Relaxed surfaces of Se2GeIBi (P63mc)

Miller indices refer to the conventional cell with roughly a = 4.1 Å, c = 20.3 Å. A slab's termination, or an adsorbate's site, needn't be the most stable one. Unless it was free, the lattice is the bulk crystal's, which may come from another functional.

A (0001) slab (2 Bi, 2 Ge, 2 I and 4 Se atoms), relaxed in r2SCAN+D4 with the first 4 atoms held:
10
Lattice="4.1266 0 0 -2.0633 3.5737 0 0 0 31.435" pbc="T T F"
Ge 0 0 12.272
I 2.063 1.191 14.1
Se 0 0 17.335
Bi 0 2.382 18.885
Se 0 0 7.254
Bi 2.063 1.191 8.782
Se 0 2.382 10.776
Se 2.063 1.191 20.872
Ge 0 0 22.373
I 0 2.382 24.2

A (1 1 -2 12) slab (16 Bi, 16 Ge, 16 I and 32 Se atoms), relaxed in r2SCAN+D4 with the first 30 atoms held:
80
Lattice="7.1474 0 0 0 31.9605 0 0 0 25.0246" pbc="T T F"
Bi 2.382 8.33 11.04
Bi 4.765 24.31 11.04
Se 3.574 5.752 11.144
Ge 0 13.736 11.136
Se 3.574 21.732 11.144
Ge 0 29.716 11.136
I 1.191 0.509 11.247
I 5.956 16.49 11.247
Se 1.191 11.182 11.271
Se 5.956 27.163 11.271
Bi 5.956 6.732 12.345
Bi 1.191 22.712 12.345
Se 0 4.154 12.449
Ge 3.574 12.137 12.441
Se 0 20.134 12.449
Ge 3.574 28.117 12.441
Se 4.765 9.584 12.576
I 2.382 14.891 12.552
Se 2.382 25.564 12.576
I 4.765 30.872 12.552
Bi 2.382 5.133 13.649
Bi 4.765 21.114 13.649
Ge 0 10.539 13.745
Ge 0 26.519 13.745
Se 3.574 2.555 13.754
Se 3.574 18.535 13.754
Se 1.191 7.986 13.88
I 5.956 13.293 13.857
Se 5.956 23.966 13.88
I 1.191 29.273 13.857
Se 7.006 10.599 7.311
Se 0.141 26.58 7.311
Se 3.474 8.871 8.588
Bi 2.005 11.594 8.588
Se 3.673 24.851 8.588
Bi 5.142 27.574 8.588
I 1.219 3.778 8.713
I 5.929 19.758 8.713
Ge 0.247 1.344 8.752
Se 1.074 14.233 8.774
Ge 6.9 17.325 8.752
Se 6.074 30.213 8.774
Bi 5.792 9.991 9.607
Bi 1.355 25.971 9.607
I 4.908 2.008 9.685
I 2.24 17.988 9.685
Ge 3.163 15.159 9.834
Ge 3.985 31.14 9.834
Se 7.143 7.324 9.952
Se 0.004 23.304 9.952
Se 4.697 12.68 10.172
Se 2.451 28.66 10.172
Bi 5.973 3.512 14.948
Bi 1.174 19.492 14.948
Se 7.142 0.89 14.964
Ge 3.685 9.159 14.965
Se 0.006 16.871 14.964
Ge 3.462 25.139 14.965
Se 4.754 6.262 15.326
Se 2.393 22.242 15.326
I 2.346 11.625 15.378
I 4.801 27.606 15.378
Bi 2.51 1.848 16.195
Ge 0.237 7.321 16.21
Bi 4.637 17.829 16.195
Ge 6.91 23.301 16.21
Se 3.56 15.342 16.267
Se 3.587 31.322 16.267
Se 1.306 4.855 16.504
I 5.987 10.151 16.469
Se 5.841 20.835 16.504
I 1.16 26.132 16.469
Bi 5.822 0.355 17.289
Bi 1.326 16.335 17.289
Ge 3.489 5.701 17.449
Ge 3.658 21.681 17.449
Se 4.867 2.839 17.72
Se 2.281 18.82 17.72
I 2.431 8.327 17.956
I 4.716 24.307 17.956

A (10-14) slab (8 Bi, 8 Ge, 8 I and 16 Se atoms), relaxed in r2SCAN+D4 with the first 12 atoms held:
40
Lattice="4.1266 0 0 0 24.7547 0 0 0 25.3127" pbc="T T F"
Se 0 9.627 10.32
Se 2.063 21.316 11.293
Bi 2.063 18.322 12.093
I 0 24.729 12.247
Se 2.063 3.304 13.143
Bi 0 5.257 13.065
Ge 0 9.484 13.137
Se 2.063 15.681 13.143
Ge 0 21.861 13.137
Se 2.063 7.563 13.238
I 2.063 11.664 13.22
Se 0 19.253 14.21
Se 2.063 19.591 7.213
Se 2.063 7.503 7.34
I 2.063 15.764 7.257
Ge 0 0.755 7.496
Bi 0 9.535 7.524
Se 2.063 11.647 7.478
Ge 0 13.815 7.472
Se 0 23.336 8.454
Bi 0 20.127 8.877
I 2.063 2.005 9.058
Bi 2.063 7.134 10.043
Se 0 5.271 10.083
Ge 2.063 11.571 10.087
I 0 13.816 10.239
Ge 2.063 23.708 10.245
Se 0 17.661 10.26
Bi 0 16.474 14.983
I 2.063 22.621 15.369
Ge 2.063 7.219 15.826
Se 0 13.577 15.805
Bi 2.063 2.922 15.911
Se 0 5.527 15.921
Se 0 1.184 16.011
I 0 9.685 15.969
Ge 2.063 20.004 16.263
Se 2.063 16.81 17.193
Bi 2.063 14.217 17.513
I 0 20.448 18.22
